Relaxed point defects in LiNbSSe (Pnma)

Each is one defect in a periodic cell, named by the atoms that it adds and removes. Nearby atoms may have rearranged, and its site needn't be the most stable one. Unless it was free, the lattice is the bulk crystal's, which may come from another functional.

S in place of one Nb atom (Li24Nb23S25Se24, charge -3, atomic moments summing to 1.5 μB), relaxed in r2SCAN+rVV10:
96
Lattice="0 0 11.8892 0 -10.3004 5.9446 13.1293 0 0" pbc="T T T"
Li 0.08 -0.882 1.221
Nb 3.282 -0.919 1.365
Nb 9.861 -0.85 1.483
Li 6.741 -0.88 1.576
Se 11.563 -2.582 2.44
S 8.342 -2.586 2.477
S 5.087 -1.188 3.123
Se 1.488 -0.956 3.287
S 4.862 -4.348 3.417
Se 1.56 -4.315 3.46
Li 6.497 -5.998 4.317
Nb 3.322 -2.606 4.308
Li 6.538 -2.589 4.274
Nb 3.294 -5.98 4.487
Nb 9.87 -6.006 4.469
Nb 9.881 -2.559 4.454
Li 13.109 -2.543 4.578
Li 13.067 -5.99 4.664
S 3.251 -0.283 5.082
Se 8.145 -7.72 5.443
Se 8.16 -4.276 5.425
Se 8.158 -0.827 5.413
S 11.414 -7.717 5.479
S 11.409 -4.28 5.464
S 11.424 -0.844 5.462
S 1.741 -9.427 6.437
S 1.722 -5.976 6.432
Se 5.009 -5.961 6.442
S 1.704 -2.566 6.396
Se 4.993 -2.531 6.447
Se 4.992 -9.434 6.459
Li 0.094 -4.261 7.242
Li 0.077 -0.83 7.295
Li 0.173 -7.69 7.409
Nb 3.289 -7.684 7.396
Nb 9.852 -7.729 7.435
Nb 3.269 -4.26 7.407
Nb 9.847 -4.28 7.427
Nb 9.844 -0.846 7.421
Nb 3.228 -0.743 7.503
Li 6.617 -4.262 7.566
Li 6.632 -0.813 7.586
Li 6.619 -7.719 7.677
S 8.331 -9.441 8.442
Se 11.583 -9.438 8.404
S 8.318 -5.998 8.433
Se 11.561 -6 8.397
S 8.306 -2.565 8.432
Se 11.559 -2.564 8.395
S 4.896 -7.578 9.329
Se 1.554 -4.284 9.386
S 4.838 -4.252 9.353
S 4.82 -0.854 9.419
Se 1.691 -7.78 9.451
Se 1.539 -0.848 9.483
Li 6.479 -6.035 10.197
Li 6.49 -2.574 10.202
Li 5.246 -9.587 10.284
Nb 3.298 -5.962 10.349
Nb 9.884 -9.434 10.397
Nb 9.875 -6.016 10.406
Nb 3.274 -2.59 10.366
Nb 9.873 -2.581 10.397
Li 0.036 -6.125 10.459
Li 13.068 -2.603 10.545
Li 0.227 -9.439 10.618
Se 8.156 -7.744 11.365
S 11.42 -7.721 11.409
Se 8.151 -4.3 11.363
S 11.418 -4.3 11.399
Se 8.159 -0.859 11.36
S 11.41 -0.857 11.4
S 1.734 -6.005 12.341
S 1.717 -2.623 12.309
Se 4.983 -2.63 12.293
Se 4.972 -6.024 12.377
S 1.489 -9.291 12.698
Se 5.092 -9.325 12.678
Li 0.1 -4.306 13.182
Li 0.026 -7.636 13.312
Nb 3.271 -4.315 13.349
Nb 9.844 -7.719 13.368
Nb 9.851 -4.292 13.361
Nb 3.237 -7.672 13.497
Li 6.605 -4.264 13.515
Li 6.686 -7.672 13.594
S 8.32 -9.431 14.398
Se 11.54 -9.429 14.375
S 8.308 -5.997 14.386
Se 11.554 -5.993 14.358
S 4.835 -7.683 15.41
Se 1.554 -7.68 15.472
Li 6.455 -9.429 16.185
Nb 3.286 -9.426 16.377
Nb 9.87 -9.43 16.358
Li 13.084 -9.413 16.531

S in place of one Nb atom (Li24Nb23S25Se24, charge -5), loosely relaxed in r2SCAN+rVV10:
96
Lattice="0 0 11.8892 0 -10.3004 5.9446 13.1293 0 0" pbc="T T T"
Li 0.089 -0.909 1.072
Nb 3.294 -0.93 1.336
Nb 9.855 -0.85 1.484
Li 6.686 -0.874 1.623
Se 11.533 -2.6 2.43
S 8.319 -2.577 2.487
Se 1.338 -1.112 3.073
S 5.002 -1.093 3.177
S 4.867 -4.306 3.433
Se 1.559 -4.356 3.454
Li 6.489 -5.981 4.305
Nb 3.245 -2.59 4.301
Li 6.465 -2.529 4.274
Nb 3.317 -5.984 4.498
Nb 9.864 -6.005 4.471
Nb 9.878 -2.556 4.458
Li 13.123 -2.577 4.593
Li 13.077 -6.001 4.672
S 2.962 -0.364 5.156
Se 8.146 -7.72 5.446
Se 8.155 -4.267 5.428
Se 8.164 -0.823 5.414
S 11.416 -7.717 5.479
S 11.407 -4.285 5.464
S 11.438 -0.841 5.457
S 1.774 -9.415 6.426
S 1.731 -5.99 6.437
Se 5.048 -5.951 6.443
S 1.65 -2.635 6.447
Se 4.96 -2.516 6.429
Se 5.016 -9.43 6.459
Li 0.098 -4.306 7.273
Li 0.104 -0.825 7.31
Li 0.213 -7.712 7.434
Nb 3.324 -7.663 7.391
Nb 9.856 -7.737 7.438
Nb 3.281 -4.283 7.415
Nb 9.849 -4.285 7.428
Nb 9.852 -0.847 7.417
Li 6.594 -0.785 7.549
Nb 3.221 -0.727 7.52
Li 6.597 -4.226 7.554
Li 6.634 -7.726 7.676
S 8.334 -9.443 8.447
Se 11.586 -9.444 8.408
S 8.325 -6.001 8.434
Se 11.563 -6.007 8.405
S 8.307 -2.562 8.422
Se 11.561 -2.567 8.399
S 4.969 -7.538 9.316
S 4.881 -4.254 9.346
Se 1.693 -7.769 9.445
Se 1.574 -4.301 9.398
S 4.857 -0.842 9.405
Se 1.554 -0.852 9.508
Li 6.493 -6.01 10.204
Li 6.491 -2.561 10.19
Li 4.64 -9.48 10.278
Nb 9.891 -9.433 10.401
Nb 9.874 -6.019 10.411
Nb 3.337 -5.942 10.385
Nb 3.314 -2.596 10.35
Nb 9.866 -2.58 10.394
Li 0.073 -6.157 10.464
Li 13.084 -2.632 10.52
Li 0.802 -9.675 10.645
Se 8.156 -7.748 11.367
S 11.419 -7.718 11.414
Se 8.143 -4.299 11.359
S 11.411 -4.297 11.408
Se 8.154 -0.857 11.365
S 11.402 -0.859 11.393
S 1.76 -5.99 12.349
S 1.747 -2.639 12.258
Se 5.029 -2.617 12.3
Se 5.012 -5.999 12.395
Se 5.124 -9.312 12.633
S 1.479 -9.236 12.835
Li 0.14 -4.281 13.178
Li 0.034 -7.579 13.319
Nb 3.294 -4.303 13.343
Nb 9.842 -7.716 13.369
Nb 9.824 -4.288 13.361
Nb 3.28 -7.624 13.503
Li 6.588 -4.264 13.529
Li 6.658 -7.702 13.599
S 8.328 -9.436 14.395
Se 11.542 -9.426 14.378
S 8.297 -6.001 14.39
Se 11.541 -5.982 14.357
S 4.873 -7.673 15.409
Se 1.586 -7.666 15.485
Li 6.453 -9.427 16.166
Nb 3.318 -9.419 16.375
Nb 9.87 -9.428 16.356
Li 13.119 -9.386 16.514

S in place of one Nb atom (Li24Nb23S25Se24, charge -2, atomic moments summing to 0.8 μB), loosely relaxed in r2SCAN+rVV10:
96
Lattice="0 0 11.8892 0 -10.3004 5.9446 13.1293 0 0" pbc="T T T"
Li 0.043 -0.922 1.169
Nb 3.222 -0.901 1.42
Nb 9.825 -0.861 1.482
Li 6.634 -0.857 1.632
Se 11.51 -2.6 2.427
S 8.278 -2.577 2.486
Se 1.298 -1.019 3.22
S 4.819 -0.946 3.361
Se 1.523 -4.332 3.459
S 4.797 -4.285 3.451
Li 6.479 -5.974 4.33
Li 6.456 -2.555 4.262
Nb 3.192 -2.564 4.354
Nb 9.855 -2.569 4.445
Nb 3.264 -5.992 4.47
Nb 9.867 -6.009 4.461
Li 13.055 -6.023 4.644
Li 13.053 -2.578 4.589
S 3.256 -0.091 5.066
Se 8.145 -7.728 5.43
Se 8.144 -4.285 5.421
Se 8.144 -0.843 5.422
S 11.41 -7.718 5.479
S 11.397 -4.285 5.46
S 11.406 -0.854 5.451
S 1.734 -9.416 6.419
S 1.714 -5.978 6.428
Se 4.982 -5.97 6.442
Se 4.993 -2.551 6.413
S 1.71 -2.537 6.432
Se 4.973 -9.434 6.492
Li 0.085 -4.269 7.261
Li 0.104 -0.84 7.262
Li 0.145 -7.694 7.399
Nb 3.272 -7.677 7.431
Nb 9.829 -7.729 7.429
Nb 3.27 -4.263 7.411
Nb 9.834 -4.286 7.422
Nb 9.849 -0.852 7.422
Nb 3.366 -0.771 7.506
Li 6.62 -4.269 7.569
Li 6.673 -0.854 7.643
Li 6.585 -7.694 7.664
S 8.29 -9.442 8.445
Se 11.543 -9.444 8.386
S 8.3 -6.001 8.43
Se 11.544 -6.003 8.392
S 8.302 -2.569 8.431
Se 11.554 -2.574 8.394
Se 1.654 -7.768 9.443
S 4.865 -7.667 9.372
Se 1.585 -4.287 9.404
S 4.847 -4.268 9.362
Se 1.599 -0.852 9.436
S 4.872 -0.862 9.465
Li 6.451 -6.049 10.183
Li 6.5 -2.592 10.248
Li 6.126 -9.419 10.391
Nb 9.864 -9.441 10.395
Nb 3.316 -5.984 10.383
Nb 9.863 -6.017 10.397
Nb 3.308 -2.586 10.384
Nb 9.859 -2.584 10.396
Li 0.07 -9.483 10.452
Li 0.019 -6.101 10.456
Li 13.064 -2.608 10.521
Se 8.152 -7.732 11.374
S 11.415 -7.731 11.396
Se 8.132 -4.304 11.357
S 11.397 -4.302 11.401
Se 8.147 -0.851 11.361
S 11.396 -0.87 11.399
S 1.745 -6.032 12.342
S 1.72 -2.622 12.293
S 1.786 -9.428 12.423
Se 4.989 -5.997 12.398
Se 4.983 -2.595 12.388
Se 5.28 -9.325 12.742
Li 0.067 -7.672 13.215
Li 0.081 -4.299 13.176
Nb 9.85 -7.727 13.367
Nb 3.252 -4.307 13.363
Nb 9.813 -4.295 13.358
Nb 3.309 -7.687 13.454
Li 6.602 -4.292 13.528
Li 6.707 -7.648 13.676
Se 11.583 -9.438 14.338
Se 11.551 -5.998 14.341
S 8.355 -9.436 14.407
S 8.305 -6.004 14.392
Se 1.562 -7.729 15.395
S 4.838 -7.666 15.415
Li 6.476 -9.415 16.168
Nb 9.889 -9.435 16.35
Nb 3.309 -9.43 16.37
Li 13.083 -9.424 16.522

S in place of one Nb atom (Li24Nb23S25Se24, charge -4, atomic moments summing to 0.8 μB), loosely relaxed in r2SCAN+rVV10:
96
Lattice="0 0 11.8892 0 -10.3004 5.9446 13.1293 0 0" pbc="T T T"
Li 0.074 -0.909 1.088
Nb 3.283 -0.936 1.35
Nb 9.858 -0.849 1.481
Li 6.698 -0.877 1.624
Se 11.538 -2.596 2.426
S 8.326 -2.577 2.485
Se 1.354 -1.108 3.085
S 5.009 -1.107 3.18
S 4.861 -4.305 3.428
Se 1.558 -4.351 3.451
Li 6.498 -5.977 4.305
Nb 3.245 -2.587 4.303
Li 6.485 -2.536 4.275
Nb 3.311 -5.971 4.494
Nb 9.865 -6.003 4.47
Nb 9.884 -2.555 4.455
Li 13.108 -2.577 4.594
Li 13.066 -5.998 4.67
S 2.952 -0.343 5.147
Se 8.145 -7.72 5.445
Se 8.158 -4.264 5.426
Se 8.17 -0.823 5.414
S 11.416 -7.716 5.478
S 11.409 -4.285 5.463
S 11.442 -0.839 5.456
S 1.768 -9.417 6.433
S 1.734 -5.984 6.436
Se 5.036 -5.946 6.438
S 1.653 -2.624 6.443
Se 4.956 -2.509 6.424
Se 5.01 -9.433 6.467
Li 0.092 -4.297 7.269
Li 0.093 -0.824 7.309
Li 0.196 -7.712 7.429
Nb 3.319 -7.66 7.396
Nb 9.856 -7.736 7.436
Nb 3.277 -4.27 7.411
Nb 9.851 -4.284 7.426
Nb 9.856 -0.847 7.417
Li 6.606 -4.226 7.549
Nb 3.224 -0.728 7.519
Li 6.615 -0.794 7.559
Li 6.642 -7.731 7.677
S 8.336 -9.443 8.446
Se 11.587 -9.443 8.406
S 8.323 -5.999 8.432
Se 11.565 -6.007 8.403
S 8.308 -2.562 8.421
Se 11.562 -2.568 8.398
S 4.943 -7.54 9.312
S 4.872 -4.246 9.341
Se 1.72 -7.764 9.441
Se 1.574 -4.292 9.397
S 4.851 -0.843 9.41
Se 1.555 -0.848 9.507
Li 6.502 -6.018 10.204
Li 6.5 -2.56 10.194
Li 4.689 -9.497 10.307
Nb 3.309 -2.591 10.348
Nb 9.895 -9.432 10.398
Nb 9.874 -6.02 10.41
Nb 3.333 -5.946 10.359
Nb 9.866 -2.582 10.392
Li 0.057 -6.155 10.466
Li 13.072 -2.626 10.521
Li 0.775 -9.654 10.635
Se 8.158 -7.748 11.366
S 11.421 -7.718 11.411
Se 8.142 -4.3 11.358
S 11.411 -4.299 11.404
Se 8.154 -0.856 11.364
S 11.401 -0.859 11.389
S 1.758 -6.004 12.344
S 1.749 -2.644 12.257
Se 5.013 -2.623 12.302
Se 5 -6.012 12.391
Se 5.134 -9.319 12.659
S 1.505 -9.238 12.826
Li 0.123 -4.288 13.177
Li 0.022 -7.588 13.314
Nb 3.287 -4.311 13.345
Nb 9.844 -7.714 13.367
Nb 9.829 -4.291 13.359
Nb 3.271 -7.651 13.513
Li 6.599 -4.268 13.528
Li 6.675 -7.703 13.603
S 8.333 -9.435 14.396
Se 11.546 -9.423 14.376
S 8.298 -5.999 14.389
Se 11.543 -5.983 14.357
S 4.865 -7.672 15.417
Se 1.586 -7.666 15.495
Li 6.464 -9.43 16.168
Nb 3.315 -9.421 16.38
Nb 9.871 -9.428 16.356
Li 13.103 -9.39 16.519

One interstitial Li atom (Li49Nb48S48Se48, charge +1), loosely relaxed in r2SCAN+rVV10:
193
Lattice="0 10.3004 11.8892 0 10.3004 -11.8892 -13.1293 10.3004 0" pbc="T T T"
Li -13.057 19.746 -10.562
Nb -3.297 12.873 -10.404
Li -6.492 16.285 -10.255
Se -1.58 11.157 -9.434
S -4.832 14.586 -9.395
S -8.303 16.306 -8.44
Se -11.552 19.741 -8.404
S -8.309 19.732 -8.418
Li -6.637 14.589 -7.589
Li -6.647 18 -7.544
Nb -3.266 11.158 -7.435
Nb -9.839 14.591 -7.432
Nb -3.265 14.59 -7.433
Nb -9.845 18.019 -7.426
Nb -9.842 21.458 -7.425
Li -0.072 7.725 -7.276
Li -0.071 11.158 -7.278
Se -4.981 12.874 -6.465
Se -4.981 16.308 -6.46
S -1.73 9.442 -6.425
S -1.731 12.873 -6.425
S -1.728 16.308 -6.425
S -11.404 14.588 -5.471
S -11.411 18.025 -5.465
S -11.41 21.459 -5.466
Se -8.145 11.158 -5.432
Se -8.151 14.598 -5.432
Se -8.156 18.026 -5.424
Se -8.156 21.459 -5.419
Li -13.062 16.302 -4.619
Li -13.066 19.745 -4.616
Li -13.066 23.173 -4.616
Li -13.062 26.615 -4.619
Nb -3.296 9.44 -4.464
Nb -9.866 12.876 -4.464
Nb -3.296 12.876 -4.465
Nb -9.873 16.31 -4.457
Nb -3.292 16.312 -4.462
Nb -9.875 19.742 -4.455
Nb -9.875 23.175 -4.454
Li -6.495 9.424 -4.326
Li -6.495 12.892 -4.327
Li -6.498 16.317 -4.307
Li -6.501 19.742 -4.295
Se -1.576 4.286 -3.487
S -4.825 7.712 -3.46
Se -1.572 7.72 -3.5
S -4.836 11.158 -3.467
Se -1.59 11.158 -3.484
S -4.825 14.603 -3.46
Se -1.572 14.595 -3.5
Se -1.576 18.029 -3.487
S -4.83 18.027 -3.448
S -8.299 9.43 -2.508
Se -11.547 12.872 -2.458
S -8.299 12.888 -2.508
Se -11.562 16.308 -2.456
S -8.307 16.316 -2.499
Se -11.564 19.745 -2.452
S -8.308 19.742 -2.492
Se -11.565 23.173 -2.453
S -8.308 23.175 -2.492
Se -11.562 26.61 -2.457
Li -6.697 11.163 -1.843
Li -6.67 7.681 -1.674
Li -6.671 14.636 -1.674
Li -6.639 18.033 -1.645
Li -6.641 21.459 -1.642
Nb -3.264 4.283 -1.488
Nb -3.257 7.695 -1.501
Nb -9.828 11.158 -1.496
Nb -3.284 11.158 -1.497
Nb -9.839 14.593 -1.49
Nb -3.257 14.621 -1.501
Nb -9.844 18.025 -1.487
Nb -3.264 18.033 -1.487
Nb -9.843 21.459 -1.486
Nb -3.267 21.458 -1.487
Nb -9.845 24.892 -1.487
Li -0.067 4.282 -1.33
Li -0.076 7.724 -1.328
Li -0.081 11.158 -1.324
Li -0.076 14.592 -1.328
Li -0.067 18.033 -1.33
Se -4.997 9.356 -0.574
Se -4.998 12.959 -0.574
S -1.73 2.569 -0.476
Se -4.976 5.991 -0.521
S -1.723 5.993 -0.477
S -1.748 9.439 -0.48
S -1.748 12.876 -0.481
Se -4.976 16.324 -0.52
S -1.724 16.322 -0.476
Se -4.984 19.745 -0.516
S -1.73 19.746 -0.477
Se -4.983 23.171 -0.516
Se -8.156 7.699 0.504
S -11.38 11.158 0.478
Se -8.137 11.159 0.522
S -11.401 14.591 0.477
Se -8.156 14.616 0.504
S -11.409 18.03 0.478
Se -8.155 18.031 0.512
S -11.406 21.459 0.48
Se -8.154 21.459 0.514
S -11.409 24.888 0.479
Se -8.155 24.887 0.513
S -11.4 28.325 0.477
Li -5.712 11.157 0.591
Li -13.057 12.87 1.327
Li -13.062 16.307 1.33
Li -13.07 19.745 1.328
Li -13.07 23.172 1.328
Li -13.062 26.61 1.33
Nb -3.295 6 1.485
Nb -9.862 9.431 1.49
Nb -3.312 9.43 1.487
Nb -9.862 12.883 1.49
Nb -3.312 12.888 1.487
Nb -9.874 16.314 1.488
Nb -3.296 16.316 1.485
Nb -9.869 19.743 1.486
Nb -3.297 19.743 1.485
Nb -9.869 23.174 1.486
Nb -9.874 26.602 1.488
Li -6.493 16.331 1.635
Li -6.5 19.745 1.64
Li -6.5 23.172 1.64
Li -6.612 9.177 1.794
Li -6.605 13.14 1.794
Se -1.578 4.286 2.455
S -4.833 7.705 2.504
Se -1.59 7.727 2.451
Se -1.601 11.157 2.451
S -4.833 14.612 2.505
Se -1.589 14.588 2.452
S -4.832 18.029 2.494
Se -1.578 18.028 2.455
S -4.833 21.458 2.493
S -4.843 11.158 2.573
S -8.303 16.312 3.45
S -8.301 19.742 3.447
S -8.301 23.176 3.447
Se -11.552 12.876 3.486
S -8.31 12.885 3.47
Se -11.561 16.314 3.488
Se -11.555 19.745 3.486
Se -11.555 23.172 3.486
Se -11.56 26.605 3.487
Li -6.67 11.159 4.335
Li -6.648 14.616 4.345
Li -6.637 18.028 4.301
Li -6.636 21.459 4.298
Nb -3.265 7.724 4.462
Nb -3.259 11.159 4.485
Nb -9.846 14.598 4.463
Nb -3.265 14.593 4.462
Nb -9.839 18.026 4.458
Nb -3.265 18.026 4.457
Nb -9.835 21.458 4.457
Li -0.072 4.29 4.614
Li -0.071 7.727 4.611
Li -0.071 11.158 4.612
Li -0.07 14.589 4.611
Se -4.985 9.439 5.441
Se -4.985 12.877 5.441
Se -4.981 16.307 5.429
Se -4.981 19.742 5.424
S -1.724 9.437 5.474
S -1.724 12.879 5.474
S -1.728 16.307 5.464
S -11.411 14.593 6.425
S -11.405 18.029 6.419
S -11.4 21.459 6.419
Se -8.156 14.592 6.466
Se -8.151 18.02 6.457
Li -13.058 19.745 7.277
Li -13.058 23.172 7.277
Nb -3.295 9.442 7.433
Nb -3.294 12.874 7.433
Nb -9.873 16.307 7.432
Nb -3.291 16.303 7.427
Nb -9.866 19.741 7.425
Li -6.501 12.874 7.594
Li -6.498 16.299 7.582
S -4.833 11.158 8.441
Se -1.578 11.158 8.406
S -4.829 14.588 8.441
S -8.306 16.302 9.39
Se -11.547 19.746 9.431
Li -6.639 14.584 10.245
Nb -9.839 18.024 10.399
Li -0.064 11.158 10.563

One Li vacancy (Li47Nb48S48Se48, charge -1), relaxed in r2SCAN+rVV10:
191
Lattice="0 10.3004 11.8892 0 10.3004 -11.8892 -13.1293 10.3004 0" pbc="T T T"
Li -13.062 19.742 -10.564
Nb -3.294 12.876 -10.404
Li -6.494 16.311 -10.247
Se -1.577 11.159 -9.434
S -4.831 14.593 -9.393
S -8.297 16.31 -8.443
Se -11.554 19.741 -8.402
S -8.3 19.742 -8.442
Li -6.632 14.594 -7.587
Li -6.635 18.024 -7.59
Nb -3.263 11.159 -7.43
Nb -9.829 14.585 -7.438
Nb -3.264 14.594 -7.43
Nb -9.836 18.023 -7.433
Nb -9.836 21.46 -7.433
Li -0.069 7.715 -7.274
Li -0.069 11.159 -7.274
Se -4.979 12.876 -6.458
Se -4.985 16.306 -6.456
S -1.726 9.44 -6.421
S -1.725 12.877 -6.422
S -1.729 16.316 -6.422
S -11.391 14.583 -5.472
S -11.4 18.023 -5.467
S -11.4 21.46 -5.468
Se -8.124 11.159 -5.427
Se -8.141 14.594 -5.432
Se -8.147 18.025 -5.431
Se -8.148 21.46 -5.431
Li -13.058 16.294 -4.622
Li -13.058 19.74 -4.615
Li -13.058 23.179 -4.615
Li -13.058 26.625 -4.622
Nb -3.291 9.442 -4.457
Nb -9.851 12.868 -4.458
Nb -3.291 12.875 -4.457
Nb -9.862 16.307 -4.459
Nb -3.295 16.307 -4.456
Nb -9.863 19.742 -4.459
Nb -9.863 23.178 -4.459
Li -6.491 9.44 -4.298
Li -6.491 12.877 -4.298
Li -6.495 16.306 -4.3
Li -6.497 19.741 -4.301
Se -1.578 4.285 -3.495
Se -1.573 7.723 -3.486
Se -1.572 11.159 -3.485
Se -1.573 14.594 -3.486
Se -1.578 18.033 -3.495
S -4.828 7.727 -3.446
S -4.828 11.159 -3.447
S -4.829 14.59 -3.446
S -4.835 18.021 -3.448
S -8.293 9.444 -2.492
Se -11.551 12.874 -2.468
S -8.293 12.876 -2.491
Se -11.552 16.31 -2.458
S -8.298 16.308 -2.494
Se -11.55 19.744 -2.455
S -8.296 19.741 -2.496
Se -11.55 23.176 -2.455
S -8.296 23.179 -2.496
Se -11.552 26.61 -2.458
Li -6.632 7.727 -1.641
Li -6.631 11.159 -1.641
Li -6.632 14.592 -1.641
Li -6.634 18.024 -1.642
Li -6.634 21.46 -1.642
Nb -3.264 4.294 -1.489
Nb -3.262 7.729 -1.483
Nb -9.834 11.16 -1.487
Nb -3.262 11.159 -1.485
Nb -9.836 14.59 -1.487
Nb -3.262 14.589 -1.483
Nb -9.834 18.025 -1.484
Nb -3.265 18.024 -1.489
Nb -9.831 21.46 -1.487
Nb -3.268 21.459 -1.49
Nb -9.834 24.894 -1.484
Li -0.069 4.29 -1.336
Li -0.067 7.73 -1.32
Li -0.064 11.159 -1.317
Li -0.067 14.588 -1.321
Li -0.069 18.028 -1.336
S -1.729 2.574 -0.48
Se -4.981 6.011 -0.516
S -1.726 6.009 -0.476
Se -4.98 9.444 -0.514
S -1.724 9.446 -0.469
Se -4.98 12.874 -0.514
S -1.724 12.872 -0.469
Se -4.981 16.307 -0.516
S -1.726 16.309 -0.476
Se -4.982 19.741 -0.516
S -1.729 19.744 -0.48
Se -4.982 23.178 -0.516
Se -8.149 7.727 0.514
S -11.405 11.159 0.473
Se -8.149 11.159 0.515
S -11.405 14.593 0.475
Se -8.149 14.591 0.514
S -11.401 18.03 0.483
Se -8.145 18.023 0.516
S -11.392 21.46 0.485
Se -8.144 21.46 0.516
S -11.401 24.89 0.482
Se -8.145 24.896 0.516
S -11.404 28.327 0.475
Li -13.062 12.877 1.326
Li -13.061 16.316 1.333
Li -13.061 26.604 1.332
Li -13.059 19.766 1.373
Li -13.058 23.154 1.374
Nb -3.296 6.009 1.486
Nb -9.867 9.443 1.485
Nb -3.294 9.452 1.491
Nb -9.867 12.876 1.485
Nb -3.294 12.865 1.491
Nb -9.865 16.309 1.486
Nb -3.296 16.308 1.486
Nb -9.859 19.74 1.496
Nb -3.295 19.741 1.486
Nb -9.859 23.18 1.496
Nb -9.865 26.611 1.486
Li -6.496 9.442 1.642
Li -6.496 12.876 1.642
Li -6.494 16.307 1.642
Li -6.493 19.742 1.641
Li -6.493 23.177 1.641
Se -1.577 4.294 2.457
S -4.834 7.727 2.494
Se -1.584 7.731 2.462
S -4.84 11.159 2.497
Se -1.579 11.159 2.495
S -4.833 14.591 2.494
Se -1.584 14.587 2.462
S -4.831 18.025 2.496
Se -1.577 18.024 2.457
S -4.83 21.459 2.496
S -8.3 12.878 3.447
S -8.297 16.31 3.447
S -8.282 19.742 3.448
S -8.282 23.178 3.447
Se -11.554 12.879 3.487
Se -11.552 16.32 3.489
Se -11.543 19.771 3.502
Se -11.543 23.149 3.502
Se -11.552 26.6 3.488
Li -6.639 11.159 4.299
Li -6.635 14.595 4.299
Li -6.632 18.025 4.302
Li -6.627 21.46 4.301
Nb -3.275 7.728 4.466
Nb -3.274 11.158 4.463
Nb -9.836 14.597 4.456
Nb -3.274 14.589 4.466
Nb -9.829 18.035 4.451
Nb -3.264 18.023 4.46
Nb -9.818 21.46 4.461
Li -0.069 4.303 4.615
Li -0.075 7.793 4.615
Li -0.074 14.526 4.614
Se -5 9.441 5.429
Se -4.999 12.877 5.429
Se -4.985 16.312 5.433
Se -4.979 19.742 5.432
S -1.75 9.45 5.458
S -1.75 12.867 5.458
S -1.729 16.302 5.468
S -11.4 14.597 6.421
S -11.391 18.037 6.418
S -11.369 21.46 6.412
Se -8.147 14.595 6.458
Se -8.142 18.026 6.458
Li -13.06 19.806 7.175
Li -13.06 23.113 7.175
Nb -3.304 9.437 7.422
Nb -3.304 12.881 7.422
Nb -9.862 16.312 7.43
Nb -3.295 16.31 7.433
Nb -9.851 19.752 7.431
Li -6.497 12.877 7.588
Li -6.495 16.312 7.589
S -4.838 11.159 8.439
Se -1.589 11.159 8.391
S -4.835 14.596 8.441
S -8.298 16.311 9.395
Se -11.551 19.746 9.421
Li -6.634 14.595 10.247
Nb -9.836 18.029 10.402
Li -0.071 11.159 10.548
